Relaxed structures: amorphous SiO2/HfO2 with an oxide layer of 75% Al and 25% Th

Each slab has the added oxide between SiO2 below and HfO2 above. Learned potentials melted, quenched and relaxed it. DFT then relaxed only its middle, for up to 12 steps.

A slab (Al6Hf24O109Si24Th2), relaxed in r2SCAN:
165
Lattice="10.5 0 0 0 10.5 0 0 0 29" pbc="T T F"
O 4.016 4.548 5.396
O 1.372 5.433 5.515
O 9.2 5.596 5.468
O 5.059 8.904 5.476
O 6.581 5.103 5.602
O 3.246 7.139 5.575
O 7.426 7.683 5.641
O 7.062 10.428 5.714
O 5.934 2.507 5.759
O 8.515 2.015 5.863
O 2.529 9.743 5.854
O 0.161 3.307 6.035
Si 2.9 5.617 5.983
Si 7.759 6.128 6.05
Si 5.436 4.038 6.067
Si 3.629 8.592 6.147
Si 6.535 8.962 6.142
O 0.315 0.647 6.165
Si 0.003 4.905 6.189
Si 7.073 1.446 6.293
Si 9.963 1.967 6.565
Si 1.467 10.311 6.938
O 2.956 5.472 7.608
O 5.168 4.098 7.682
O 7.894 6.068 7.661
O 0.84 8.974 7.657
O 10.377 5.223 7.787
O 3.792 8.636 7.783
O 6.391 8.9 7.781
O 7.075 1.338 7.912
O 2.117 0.875 8.012
O 5.305 6.587 8.142
O 9.82 1.981 8.185
Si 4.356 5.309 8.406
O 4.625 1.343 8.491
Si 5.158 8.145 8.524
Si 9.157 5.873 8.64
Si 10.431 8.777 9.045
Si 6.094 1.606 9.15
O 9.674 7.351 9.13
Si 3.166 1.214 9.216
O 9.409 10.066 9.204
Si 9.707 1.166 9.563
O 6.485 3.064 9.759
O 8.668 4.798 9.775
O 4.196 5.166 9.959
O 5.168 8.294 10.088
O 3.034 2.554 10.175
O 2.956 0.003 10.317
O 6.221 0.512 10.352
O 0.582 1.013 10.402
O 0.93 8.822 10.393
O 8.758 2.124 10.471
Si 7.886 3.531 10.482
Si 1.478 10.291 10.98
Si 3.782 5.559 11.451
O 2.237 5.945 11.455
Si 5.588 8.017 11.623
Si 3.404 2.692 11.777
Si 5.666 0.428 11.874
O 7.128 7.737 11.943
O 7.484 3.977 11.979
O 4.543 1.567 12.077
O 4.748 6.694 12.087
O 4.157 4.129 12.204
Al 1.384 7.205 12.239
O 5.155 9.45 12.287
O 10.234 7.068 12.588
O 1.357 10.234 12.555
O 2.123 2.633 12.709
O 6.934 0.792 12.849
O 2.46 7.827 13.417
O 9.137 9.866 13.539
Th 8.453 7.369 13.695
Th 6.392 3.947 13.886
Al 0.294 10.423 13.912
Si 7.747 0.052 14.034
Al 1.495 2.7 14.318
O 0.053 1.642 14.362
O 5.164 2.277 14.58
O 6.641 6.08 14.56
O 8.648 3.814 14.745
O 6.947 9.275 14.659
O 4.059 10.231 14.894
O 1.093 4.31 15.044
Hf 2.649 8.594 15.151
O 0.935 9.504 15.218
O 7.941 1.064 15.266
Si 4.09 1.343 15.321
Al 9.189 2.244 15.337
O 2.645 1.976 15.393
O 4.225 5.072 15.358
O 9.318 6.346 15.584
Al 9.939 4.652 15.875
Al 2.532 5.047 15.89
O 4.537 7.981 16.026
O 1.978 6.762 16.11
Hf 5.701 9.539 16.22
Hf 5.524 6.207 16.344
O 4.869 0.973 16.737
O 9.848 2.963 16.773
O 7.102 5.13 17.111
O 6.886 7.868 17.085
O 2.634 4.267 17.414
O 2.473 9.013 17.539
Hf 8.559 6.562 17.552
O 10.072 5.224 17.73
Hf 1.219 7.482 17.839
O 9.792 8.216 17.945
O 6.369 2.853 18.1
O 6.109 9.963 18.21
O 5.122 6.228 18.433
Hf 5.391 1.333 18.635
O 9.673 1.144 18.824
Hf 9.824 3.168 18.793
O 3.505 1.081 19.107
Hf 6.392 4.6 19.12
Hf 6.249 8.002 19.137
O 2.033 6.436 19.183
Hf 2.719 4.583 19.284
O 7.572 6.418 19.322
Hf 2.883 9.786 19.358
Hf 9.647 9.8 19.364
O 1.059 3.495 19.749
O 4.556 3.733 19.789
O 8.156 3.656 19.763
O 4.446 8.681 19.839
O 1.001 9.06 19.768
O 7.937 8.958 19.853
O 2.758 4.888 21.464
O 6.26 4.889 21.463
O 9.758 4.888 21.462
O 2.757 10.14 21.476
O 6.259 10.139 21.473
O 9.756 10.139 21.478
O 2.758 2.359 21.663
O 6.255 2.36 21.664
O 9.756 2.361 21.664
O 2.758 7.614 21.668
O 6.256 7.612 21.667
O 9.758 7.613 21.668
Hf 1.008 3.474 21.945
Hf 4.507 3.473 21.947
Hf 8.006 3.475 21.945
Hf 1.008 8.727 21.96
Hf 4.508 8.726 21.958
Hf 8.007 8.727 21.959
Hf 2.757 6.135 23.05
Hf 6.256 6.136 23.05
Hf 9.757 6.134 23.05
Hf 2.757 0.89 23.058
Hf 6.257 0.888 23.057
Hf 9.756 0.892 23.059
O 1.007 4.839 23.42
O 4.508 4.839 23.42
O 8.01 4.84 23.42
O 1.008 10.094 23.435
O 4.511 10.092 23.432
O 8.005 10.093 23.434
O 1.007 2.036 23.475
O 4.505 2.034 23.478
O 8.005 2.036 23.476
O 1.007 7.28 23.479
O 4.506 7.28 23.48
O 8.005 7.28 23.479

A slab (Al6Hf24O109Si24Th2), relaxed in r2SCAN:
165
Lattice="10.5 0 0 0 10.5 0 0 0 29" pbc="T T F"
O 6.726 3.791 5.227
O 4.233 2.712 5.297
O 1.91 1.123 5.686
O 9.252 4.657 5.723
Si 5.255 3.833 5.912
O 4.84 5.424 5.891
O 0.233 6.815 6.04
O 0.331 9.541 6.062
Si 3.357 1.663 6.213
Si 7.985 3.82 6.255
O 4.16 0.255 6.441
O 8.543 8.26 6.515
O 8.288 2.269 6.573
Si 10.364 5.351 6.678
Si 10.164 8.204 6.675
Si 1.011 0.326 6.788
O 1.026 4.237 6.821
O 6.202 9.382 6.914
O 4.175 7.852 7.047
Si 4.406 6.244 7.256
Si 4.647 9.438 7.294
O 10.489 1.35 7.493
O 2.946 2.609 7.494
O 5.408 3.419 7.508
O 7.623 4.59 7.645
O 3.037 5.492 7.647
Si 7.622 9.087 7.568
Si 8.918 1.454 7.811
Si 2.288 4.052 7.822
O 8.337 10.475 7.905
O 1.908 10.267 8.012
O 9.9 5.67 8.21
O 10.433 8.205 8.289
Si 6.268 4.406 8.498
O 5.475 5.844 8.465
O 4.267 9.809 8.835
O 7.386 8.302 8.953
O 8.599 2.178 9.209
Si 10.288 6.881 9.216
Si 2.811 10.291 9.334
O 1.811 3.994 9.37
O 6.573 3.715 9.915
O 1.197 6.508 9.93
O 3.062 1.258 9.97
O 9.238 7.304 10.406
Si 7.831 2.817 10.48
Si 1.748 5.108 10.547
Si 7.765 8.009 10.478
O 2.243 9.35 10.521
O 3.238 5.214 11.192
O 5.116 0.3 11.324
O 8.767 3.822 11.312
O 6.856 6.968 11.302
O 7.614 9.436 11.317
Si 3.829 1.303 11.397
O 7.354 1.594 11.422
O 4.318 2.796 11.675
O 0.723 4.716 11.711
Si 6.638 0.216 11.874
Si 2.166 9.579 12.132
Si 4.125 4.307 12.209
O 2.733 0.642 12.441
Si 10.021 3.855 12.368
O 5.545 5.034 12.443
O 0.042 2.352 12.571
O 0.631 9.642 12.649
Si 6.346 6.395 12.748
O 3.007 8.567 12.986
O 6.61 10.402 13.441
O 5.524 7.562 13.488
O 3.385 4.107 13.614
Hf 0.385 0.82 13.711
O 9.609 4.538 13.753
O 7.609 6.238 13.772
Th 8.091 8.887 14.076
Al 3.989 7.929 14.228
O 9.215 0.195 14.414
Al 8.187 4.814 14.74
O 3.024 6.518 14.736
Si 3.09 4.879 14.984
O 6.965 3.702 15.158
O 1.4 0.868 15.356
O 1.59 4.534 15.476
O 9.564 8.09 15.649
O 4.392 8.861 15.702
Th 0.686 6.471 15.794
O 4.123 4.61 16.151
O 9.038 5.264 16.25
O 7.227 8.995 16.151
Al 5.704 9.926 16.344
O 6.011 1.109 16.388
O 1.756 8.554 16.392
Al 6.398 2.788 16.471
Al 1.357 10.249 16.612
Hf 8.78 8.412 17.502
O 2.296 6.371 17.644
Hf 3.438 8.244 17.574
O 7.817 2.923 17.758
O 10.419 10.25 17.755
O 5.371 3.393 17.853
O 2.597 10.477 17.902
O 10.213 6.678 17.973
O 5.078 9.624 17.998
Hf 3.744 4.773 18.113
O 4.753 6.673 18.104
O 2.792 2.898 18.244
O 10.273 3.068 18.171
Hf 9.048 4.766 18.195
O 7.635 7.105 18.354
Hf 8.961 1.325 18.472
O 7.953 9.968 18.515
Al 3.392 1.337 18.775
O 2.348 8.357 19.386
Hf 6.4 3.17 19.521
O 7.516 4.835 19.529
Hf 6.15 6.546 19.522
Hf 1.103 6.637 19.478
Hf 6.215 10.185 19.547
Hf 1.221 3.153 19.591
Hf 1.1 10.018 19.592
O 2.258 4.91 19.676
O 4.881 1.312 19.799
O 7.461 1.457 19.832
O 10.171 1.233 20.024
O 2.157 1.275 20.036
O 4.976 4.794 19.978
O 10.253 4.92 19.959
O 10.323 8.408 20.007
O 5.462 8.363 20.133
O 0.918 3.106 21.67
O 6.168 3.108 21.669
O 0.915 6.596 21.671
O 6.167 6.599 21.671
O 0.914 10.097 21.667
O 6.163 10.102 21.665
O 3.64 3.099 21.869
O 8.889 3.1 21.863
O 3.638 6.596 21.87
O 8.888 6.599 21.867
O 3.635 10.095 21.863
O 8.887 10.1 21.858
Hf 10.001 1.35 22.149
Hf 10 8.349 22.15
Hf 4.749 1.347 22.151
Hf 4.754 4.848 22.157
Hf 10.004 4.849 22.153
Hf 4.749 8.346 22.153
Hf 7.415 10.099 23.249
Hf 2.165 3.096 23.257
Hf 7.416 3.098 23.253
Hf 2.164 6.594 23.258
Hf 7.416 6.599 23.256
Hf 2.163 10.093 23.254
O 0.867 1.35 23.623
O 6.119 1.352 23.622
O 0.871 4.849 23.631
O 6.122 4.852 23.632
O 0.867 8.346 23.626
O 6.119 8.353 23.624
O 3.308 1.341 23.676
O 8.56 1.347 23.674
O 3.313 4.844 23.683
O 8.563 4.847 23.677
O 3.309 8.346 23.681
O 8.56 8.352 23.675

A slab (Al6Hf24O109Si24Th2), relaxed in r2SCAN:
165
Lattice="10.5 0 0 0 10.5 0 0 0 29" pbc="T T F"
O 2.177 1.953 5.037
O 4.917 3.121 5.3
O 10.025 1.533 5.456
O 7.594 2.522 5.552
O 1.139 9.95 5.558
O 7.888 10.375 5.685
Si 1.027 1.058 5.816
Si 3.613 2.255 5.81
O 4.228 0.771 5.984
Si 8.544 1.323 6.1
Si 6.32 3.353 6.137
O 6.665 4.953 6.144
O 7.317 7.693 6.082
O 0.892 7.412 6.296
O 9.104 5.886 6.417
O 3.289 8.769 6.435
O 0.946 4.78 6.638
Si 1.653 8.799 6.605
Si 7.544 6.204 6.724
Si 7.343 9.203 6.685
Si 0.102 6.146 6.946
Si 4.272 9.977 6.954
O 3.107 3.1 7.111
O 5.803 9.532 7.076
O 1.308 1.248 7.421
O 6.145 2.661 7.615
Si 2.081 4.221 7.646
O 8.712 1.345 7.745
O 3.034 5.487 8.001
O 8.376 9.32 7.965
O 1.35 9.315 8.146
O 3.615 0.023 8.339
O 7.179 6.339 8.303
Si 2.012 0.276 8.533
O 10.498 6.438 8.526
Si 8.544 0.18 8.869
O 5.206 4.521 9.024
O 4.808 7.1 8.994
Si 5.915 3.084 9.189
O 1.568 3.829 9.175
Si 4.093 5.659 9.156
Si 6.323 6.948 9.556
O 7.243 0.394 9.796
O 9.764 10.437 9.87
O 1.779 0.631 10.046
O 4.987 2.05 9.982
O 7.306 3.382 10.023
Si 10.122 6.417 10.107
O 6.882 8.356 10.075
O 8.795 5.529 10.402
O 3.305 5.442 10.539
Si 1.92 4.596 10.585
O 9.976 7.923 10.688
O 0.799 5.697 10.937
Si 7.015 9.717 10.886
O 6.048 6.147 10.959
Si 8.212 4.167 11.114
Si 9.86 9.459 11.166
O 2.983 8.98 11.4
Si 2.143 10.36 11.434
Al 4.728 1.193 11.451
O 9.355 3.292 11.815
O 2.137 3.615 11.832
O 5.787 10.194 11.81
O 8.345 9.603 11.874
O 0.617 10.004 12.037
O 3.144 0.912 12.122
O 7.343 4.691 12.441
Si 5.916 5.986 12.569
O 5.612 2.097 12.675
Al 3.592 8.382 12.918
O 4.449 6.819 13.02
Al 9.64 2.635 13.416
Si 2.098 3.532 13.443
O 5.146 4.684 13.48
O 6.909 6.875 13.499
O 10.011 6.348 13.614
O 8.567 1.3 13.725
O 0.824 2.695 13.84
Si 5.032 3.057 13.815
O 2.054 7.94 13.77
Th 6.84 0.247 14.081
O 3.451 2.885 14.056
O 2.243 5.137 14.068
Hf 8.333 5.585 14.074
Al 1.087 6.553 14.224
O 4.146 9.488 14.232
Al 3.977 5.763 14.566
O 9.091 3.749 14.728
O 5.89 2.533 15.084
O 8.013 9.517 15.376
Th 2.517 9.037 15.718
O 3.761 7.104 15.757
O 0.91 7.025 15.925
O 4.533 4.829 16.029
O 7.714 5.503 15.977
Al 9.271 9.41 16.524
O 0.453 9.993 16.479
Hf 9.214 3.511 16.743
O 0.3 2.41 16.76
Hf 5.582 3.366 16.974
O 7.526 2.491 17.111
O 4.032 2.237 17.257
Hf 4.17 6.281 17.601
O 5.976 7.718 17.625
O 9.145 7.938 17.57
Hf 7.501 6.393 17.714
O 9.618 5.191 17.799
Hf 0.812 6.346 17.787
O 2.504 8.026 17.849
O 8.989 0.034 17.914
O 2.44 5.331 17.988
Hf 0.386 0.961 18.074
O 5.944 5.13 18.115
O 5.873 0.083 18.238
O 2.35 0.359 18.35
Hf 4.237 1.114 18.844
Hf 7.552 1.258 18.855
O 9.39 2.409 18.972
O 5.858 2.572 19.082
Hf 5.823 8.727 19.4
Hf 9.233 8.764 19.481
Hf 2.223 8.998 19.549
O 4.321 7.053 19.603
O 7.701 7.15 19.639
O 0.59 7.281 19.597
O 0.391 9.902 19.638
O 4.099 9.712 19.84
O 7.578 9.802 19.895
O 7.698 4.494 20.5
O 0.662 4.577 20.45
O 4.137 4.457 20.579
O 3.886 1.944 20.697
O 7.642 1.968 20.78
O 0.773 2.083 20.777
Hf 9.476 3.438 20.866
Hf 5.943 3.575 20.949
Hf 2.361 3.566 21.08
O 2.385 7.959 21.362
O 5.887 7.958 21.357
O 9.399 7.955 21.361
Hf 0.657 6.421 21.561
Hf 4.157 6.425 21.559
Hf 7.662 6.422 21.559
O 2.39 0.029 22.039
O 5.895 0.031 22.027
O 9.39 0.025 22.041
O 2.406 5.436 22.058
O 5.907 5.438 22.056
O 9.405 5.432 22.066
Hf 0.636 1.128 22.586
Hf 4.137 1.13 22.576
Hf 7.638 1.13 22.587
O 2.396 2.466 22.741
O 5.894 2.466 22.743
O 9.397 2.462 22.759
Hf 2.392 8.861 23.168
Hf 5.893 8.866 23.162
Hf 9.396 8.858 23.169
O 0.647 7.607 23.306
O 4.146 7.611 23.3
O 7.647 7.613 23.297
O 0.642 10.048 23.887
O 4.149 10.052 23.879
O 7.636 10.051 23.887

A slab (Al6Hf24O109Si24Th2), relaxed in r2SCAN:
165
Lattice="10.5 0 0 0 10.5 0 0 0 29" pbc="T T F"
O 7.251 0.693 5.42
O 4.544 0.043 5.503
O 0.292 7.362 5.45
O 9.718 9.804 5.535
O 3.735 7.748 5.644
O 1.915 9.595 5.575
O 5.562 2.706 5.893
O 0.119 4.393 5.868
Si 0.486 8.895 6.02
Si 3.477 9.357 6.025
Si 5.759 1.071 6.056
O 9.642 1.796 6.15
O 4.323 5.068 6.15
Si 8.717 0.44 6.151
Si 0.344 5.976 6.347
Si 3.5 6.407 6.606
Si 5.507 4.121 6.765
O 1.92 6.02 6.824
Si 10.071 3.192 6.862
O 6.832 5.11 6.897
O 9.479 6.137 7.276
O 8.721 3.647 7.627
O 8.28 10.356 7.623
O 5.866 0.78 7.653
O 0.529 8.757 7.654
O 3.595 9.379 7.654
Si 8.234 5.179 7.764
O 4.152 6.838 8.034
O 6.113 8.684 8.039
O 0.654 3.058 8.078
O 5.189 3.599 8.273
Si 6.819 10.139 8.306
Si 4.563 8.34 8.458
O 0.574 0.648 8.65
Si 0.458 9.596 9.026
O 7.835 5.787 9.178
Si 0.49 2.139 9.391
Si 5.253 3.28 9.849
O 7.073 10.067 9.907
O 1.445 8.62 10.036
O 4.325 8.852 9.961
O 9.565 2.439 10.148
O 9.743 9.631 10.082
O 6.837 3.157 10.215
O 10.259 6.486 10.16
O 4.389 1.943 10.263
O 1.703 2.358 10.461
Si 8.682 6.183 10.496
O 4.349 4.386 10.626
O 2.343 6.178 10.747
Si 1.086 7.183 10.771
Si 8.29 3.17 10.984
O 8.01 7.569 11.017
O 4.923 6.754 11.189
Si 7.456 9.119 11.189
Si 3.094 1.919 11.26
O 8.689 4.749 11.303
Si 3.753 5.652 11.414
Si 4.701 8.313 11.42
O 2.696 0.341 11.58
O 6.038 8.969 12.007
Th 10.444 10.171 12.145
O 8.36 9.905 12.245
O 8.129 2.321 12.309
O 0.651 7.589 12.328
O 3.52 8.601 12.511
O 3.39 2.554 12.712
O 3.605 5.565 12.998
Si 3.146 10.108 12.982
O 6.671 5.578 13.221
O 10.456 1.596 13.499
O 4.362 0.275 13.767
Al 8.687 1.981 13.906
Si 0.052 7.269 13.859
O 1.805 10.238 13.882
O 9.419 6.155 13.971
O 9.998 8.794 14.133
Al 4.158 2.368 14.345
Al 8.003 5.182 14.277
Hf 5.11 5.869 14.289
O 8.055 0.498 14.728
Al 1.282 1.261 14.732
O 8.18 3.455 14.777
O 4.755 4.001 14.947
O 1.284 6.961 14.878
O 5.728 1.78 15.184
O 5.297 7.685 15.252
O 2.775 1.932 15.43
Th 5.729 9.96 15.428
O 6.843 5.451 15.744
Hf 9.222 9.777 15.769
O 0.034 0.936 15.907
O 7.56 8.668 16.081
Hf 6.441 3.382 16.158
Si 1.219 7.147 16.499
O 10.314 7.988 16.785
Hf 6.726 7.067 17.131
O 2.477 7.946 17.117
O 4.569 0.413 17.285
O 1.117 5.777 17.35
O 8.784 0.319 17.518
O 1.404 3.049 17.453
O 4.957 3.197 17.632
O 4.848 6.044 17.559
O 8.543 5.982 17.574
Hf 3.173 1.998 17.715
O 7.703 3.262 17.75
O 1.577 0.518 17.807
Hf 10.39 1.709 17.858
O 5.345 8.424 17.965
Al 3.759 7.376 18.229
Al 9.597 7.243 18.364
O 7.956 8.084 18.616
Hf 1.319 4.556 18.936
Hf 8.43 4.593 19.013
O 10.108 3.384 19.103
Hf 4.744 4.67 19.051
Hf 4.894 10.047 19.088
O 3.059 3.471 19.231
Hf 1.568 9.647 19.223
Hf 8.525 9.862 19.222
O 10.362 8.624 19.256
O 3.304 8.684 19.417
O 6.627 5.49 19.531
O 3.19 6.028 19.469
O 6.722 0.315 19.577
O 10.233 0.66 19.628
O 3.304 0.79 19.582
O 10.144 5.951 19.573
O 1.452 4.719 21.248
O 4.952 4.717 21.246
O 8.449 4.719 21.249
O 1.454 9.969 21.245
O 4.95 9.966 21.247
O 8.449 9.969 21.244
O 1.452 1.996 21.441
O 4.951 1.993 21.442
O 8.451 1.995 21.44
O 1.45 7.244 21.439
O 4.951 7.241 21.441
O 8.45 7.244 21.44
Hf 3.2 0.878 21.732
Hf 6.7 0.878 21.731
Hf 10.201 0.881 21.728
Hf 3.2 6.128 21.73
Hf 6.7 6.128 21.732
Hf 10.2 6.129 21.732
Hf 1.452 3.464 22.832
Hf 4.952 3.463 22.83
Hf 8.451 3.464 22.832
Hf 1.452 8.714 22.828
Hf 4.951 8.712 22.83
Hf 8.451 8.714 22.828
O 3.202 4.755 23.203
O 6.699 4.755 23.204
O 10.201 4.757 23.205
O 3.2 10.005 23.204
O 6.702 10.005 23.203
O 10.2 10.007 23.198
O 3.201 2.314 23.259
O 6.702 2.314 23.258
O 10.201 2.316 23.256
O 3.2 7.564 23.255
O 6.701 7.564 23.257
O 10.201 7.567 23.256

A slab (Al6Hf24O109Si24Th2), relaxed in r2SCAN:
165
Lattice="10.5 0 0 0 10.5 0 0 0 29" pbc="T T F"
O 6.674 5.241 5.347
O 9.338 4.465 5.488
O 5.724 2.921 5.591
O 8.583 6.984 5.577
O 5.652 0.36 5.721
O 3.814 4.537 5.802
O 0.122 8.522 5.819
O 7.84 9.416 5.815
O 0.932 2.723 5.864
Si 5.435 4.437 6.046
Si 8.158 5.497 5.977
O 5.369 8.294 5.967
O 1.144 0.239 6.062
O 3.397 1.702 6.154
O 3.029 6.829 6.183
Si 9.041 8.372 6.233
Si 5.002 1.686 6.337
Si 0.051 3.935 6.442
Si 6.322 9.556 6.381
Si 1.845 1.586 6.564
O 1.177 5.092 6.664
O 2.973 9.179 6.708
Si 1.333 9.261 6.665
Si 2.759 5.348 6.765
Si 4.019 7.942 6.799
O 5.596 4.886 7.608
O 8.157 5.403 7.604
O 9.838 3.473 7.836
O 5.412 1.902 7.883
O 8.956 8.503 7.855
O 6.14 9.698 7.999
O 1.737 1.59 8.184
O 4.577 7.365 8.236
O 0.969 8.95 8.222
O 3.217 5.222 8.348
Si 8.679 4.283 8.655
Si 4.744 5.787 8.661
O 9.903 0.354 8.917
Si 9.995 9.21 8.867
O 7.448 3.324 9.113
Si 6.205 2.318 9.207
Si 0.741 1.164 9.36
Si 6.183 9.97 9.587
O 6.818 0.952 9.847
O 4.975 2.974 10.015
O 9.265 4.904 10.061
O 4.619 10.154 10.108
O 5.034 5.781 10.222
O 0.458 2.464 10.256
O 9.837 8.52 10.279
O 1.508 0.124 10.357
O 6.935 8.914 10.555
Si 4.387 3.026 11.505
O 2.759 3.124 11.533
Si 4.438 0.038 11.656
Si 1.175 2.826 11.665
Si 9.571 5.008 11.687
Si 9.906 8.155 11.827
Si 5.247 5.849 11.86
O 6.608 6.779 11.922
Si 1.492 10.431 11.949
O 10.066 6.566 11.996
O 4.73 1.556 12.121
O 0.396 4.127 12.153
O 5.154 4.231 12.233
Si 6.888 8.37 12.177
O 3.028 10.109 12.319
O 0.635 9.118 12.423
O 5.552 9.623 12.447
O 0.977 1.394 12.576
O 8.379 4.47 12.6
O 8.531 8.616 12.58
O 4.24 6.538 12.891
O 6.639 8.329 13.98
Al 5.315 9.497 14.215
Al 7.851 4.458 14.284
O 6.295 5.169 14.521
O 3.912 8.683 14.729
O 5.261 0.632 14.87
O 2.12 0.217 15.037
O 10.356 9.061 15.028
O 7.744 2.799 15.143
O 9.041 5.614 15.072
Th 4.774 6.441 15.155
Hf 1.877 8.653 15.181
Hf 8.383 8.475 15.301
O 7.995 10.431 15.293
Th 10.387 1.13 15.431
O 0.246 3.207 15.415
Al 6.847 1.296 15.501
Al 3.611 1.05 15.618
O 2.286 6.731 15.55
O 3.215 2.709 15.807
Al 10.206 4.739 16.02
O 6.808 7.499 16.302
O 6.333 1.567 17.155
O 1.086 4.974 17.193
O 9.103 7.978 17.217
O 1.813 8.755 17.171
O 3.77 0.548 17.307
O 9.15 1.575 17.307
O 4.21 7.688 17.289
O 1.275 1.234 17.431
O 6.488 4.713 17.436
O 3.678 4.955 17.36
Hf 2.344 3.252 17.468
O 9.071 4.687 17.474
Hf 7.665 6.387 17.701
Hf 2.441 6.674 17.657
Hf 7.606 3.014 17.81
Al 2.295 10.261 18.091
Hf 5.091 1.096 18.834
Hf 4.995 4.737 18.925
O 6.074 9.91 18.914
Hf 10.235 1.309 18.99
O 0.837 3.151 19.04
O 0.857 6.751 18.985
Hf 4.99 8.28 19.007
Hf 10.049 8.467 18.994
O 3.58 2.985 19.112
Hf 10.36 4.917 19.061
O 6.177 6.608 19.055
O 6.116 2.948 19.223
O 0.855 10.026 19.152
O 8.849 6.521 19.424
O 3.502 9.919 19.426
O 8.892 10.057 19.448
O 8.809 2.997 19.461
O 3.559 6.47 19.454
O 4.708 1.249 21.071
O 9.959 1.257 21.075
O 4.702 4.752 21.066
O 9.953 4.766 21.072
O 4.709 8.247 21.074
O 9.961 8.271 21.083
O 2.178 1.255 21.268
O 7.428 1.256 21.271
O 2.173 4.755 21.259
O 7.425 4.761 21.266
O 2.179 8.258 21.271
O 7.431 8.26 21.278
Hf 3.289 3.006 21.548
Hf 3.293 6.504 21.549
Hf 8.538 3.011 21.552
Hf 8.543 6.51 21.562
Hf 3.294 10.006 21.554
Hf 8.547 10.01 21.566
Hf 0.705 1.259 22.66
Hf 5.955 1.254 22.659
Hf 0.705 4.759 22.655
Hf 5.951 4.754 22.654
Hf 0.711 8.26 22.666
Hf 5.956 8.253 22.662
O 4.654 3.005 23.025
O 9.905 3.018 23.026
O 4.658 6.498 23.028
O 9.912 6.514 23.036
O 4.659 10.002 23.032
O 9.91 10.018 23.047
O 1.848 3.01 23.078
O 7.096 3.007 23.077
O 1.855 6.505 23.077
O 7.101 6.503 23.087
O 1.854 10.011 23.083
O 7.1 10.007 23.089

A slab (Al6Hf24O109Si24Th2), relaxed in r2SCAN:
165
Lattice="10.5 0 0 0 10.5 0 0 0 29" pbc="T T F"
O 9.456 5.36 5.334
O 4.896 7.964 5.33
O 6.75 5.894 5.356
O 4.37 0.25 5.631
O 0.571 7.324 5.63
O 1.628 4.806 5.717
O 2.514 9.02 5.732
O 4.18 5.397 5.788
Si 5.356 6.507 5.949
O 6.089 2.103 6.097
O 3.513 2.834 6.075
Si 0.357 5.767 6.069
Si 4.083 9.208 6.054
O 0.042 10.028 6.084
Si 8.049 5.33 6.161
Si 1.043 8.726 6.291
Si 4.574 1.642 6.448
Si 3.06 4.377 6.389
O 7.927 3.803 6.669
O 8.487 1.21 6.866
Si 7.349 2.369 7.078
Si 9.803 0.37 7.288
O 8.207 6.273 7.481
O 5.62 6.753 7.532
O 4.476 9.098 7.635
O 0.142 5.611 7.69
O 1.114 8.47 7.883
O 0.369 1.413 7.993
O 2.906 4.525 8.012
O 4.504 1.344 8.053
O 9.441 9.755 8.417
Si 4.758 7.742 8.469
O 6.78 2.412 8.614
Si 9.351 6.058 8.595
O 3.315 7.041 8.636
Si 0.017 8.71 9.041
Si 5.48 1.742 9.253
Si 3.163 5.55 9.298
O 9.616 7.407 9.4
Si 0.289 1.909 9.539
O 8.928 4.91 9.622
O 0.682 3.475 9.824
O 4.66 5.353 9.949
O 5.393 8.171 9.876
O 9.225 2.17 10.034
O 4.696 2.826 10.114
O 5.971 0.604 10.25
Si 9.653 3.723 10.424
O 0.853 8.899 10.386
O 1.053 0.97 10.595
O 2.275 5.498 10.674
Si 5.167 4.152 10.879
O 6.706 4.352 11.236
O 3.219 7.994 11.332
Si 4.807 8.255 11.389
Si 1.695 8.448 11.686
Si 6.024 0.296 11.831
O 9.457 4.037 11.977
Si 1.6 0.871 12.117
O 3.072 1.518 12.092
O 4.836 9.725 12.081
O 7.411 10.02 12.121
O 4.406 3.905 12.31
Si 2.081 5.738 12.333
O 5.892 7.426 12.275
O 1.113 7.095 12.369
O 1.65 9.815 12.573
O 5.581 1.592 12.771
Si 4.147 2.399 12.896
O 1.406 4.425 12.949
Al 7.189 8.468 12.905
Th 7.799 4.952 12.98
O 0.749 1.755 13.212
O 3.31 6.064 13.402
O 8.164 7.147 13.583
Al 9.79 1.877 14.242
O 8.276 2.851 14.176
O 3.406 2.808 14.315
Al 1.641 3.322 14.271
O 6.776 9.158 14.483
O 6.152 4.052 14.642
O 9.236 0.425 14.91
Th 4.096 5.139 15.215
O 5.723 6.805 15.238
Si 7.094 2.898 15.323
O 0.182 2.955 15.291
Al 5.369 8.55 15.338
O 9.086 5.511 15.447
O 3.936 9.39 15.449
O 6.471 1.435 15.683
O 1.942 4.604 15.675
Hf 7.816 7.064 15.696
Hf 7.781 10.28 15.917
O 1.295 8.779 16.132
O 9.022 8.504 16.227
Hf 10.494 4.594 16.447
O 7.486 3.375 16.828
O 6.453 8.658 16.808
Hf 2.726 9.813 16.925
O 2.097 1.189 17.141
Hf 0.118 8.123 17.525
O 0.768 6.201 17.648
O 4.541 5.929 17.693
O 7.563 6.332 17.68
O 7.787 0.612 17.78
O 4.482 3.251 17.82
O 4.575 0.845 17.945
Hf 6.285 2.15 18.018
Al 3.089 2.098 18.235
O 9.835 4.128 18.316
Hf 5.792 7.452 18.299
O 4.059 8.697 18.315
O 1.354 9.298 18.638
O 9.225 8.682 18.894
O 2.398 3.608 19.056
Hf 8.066 5.076 19.19
O 6.529 3.718 19.3
Hf 4.41 4.75 19.271
Hf 1.05 5.112 19.424
Hf 8.168 10.127 19.477
Hf 4.735 10.151 19.506
O 6.374 8.954 19.571
Al 1.052 0.079 19.744
O 2.715 0.886 19.834
O 9.914 0.762 19.906
O 6.306 1.028 19.889
O 2.801 6.038 19.903
O 6.17 6.171 19.875
O 9.741 6.043 19.972
O 1.031 4.978 21.544
O 4.538 4.979 21.546
O 8.032 4.975 21.548
O 1.031 10.228 21.544
O 4.541 10.228 21.545
O 8.032 10.226 21.548
O 1.031 2.252 21.737
O 4.534 2.253 21.738
O 8.031 2.251 21.744
O 1.033 7.503 21.736
O 4.536 7.503 21.74
O 8.034 7.502 21.742
Hf 2.783 1.139 22.028
Hf 6.282 1.136 22.033
Hf 9.781 1.136 22.031
Hf 2.784 6.389 22.028
Hf 6.284 6.386 22.032
Hf 9.782 6.387 22.03
Hf 1.032 3.723 23.126
Hf 4.533 3.722 23.128
Hf 8.032 3.722 23.131
Hf 1.035 8.973 23.126
Hf 4.537 8.973 23.129
Hf 8.035 8.972 23.131
O 2.782 5.015 23.498
O 6.282 5.013 23.505
O 9.781 5.015 23.502
O 2.784 10.265 23.497
O 6.284 10.263 23.507
O 9.783 10.264 23.503
O 2.781 2.575 23.552
O 6.28 2.572 23.558
O 9.783 2.574 23.555
O 2.784 7.825 23.553
O 6.285 7.821 23.557
O 9.786 7.824 23.554
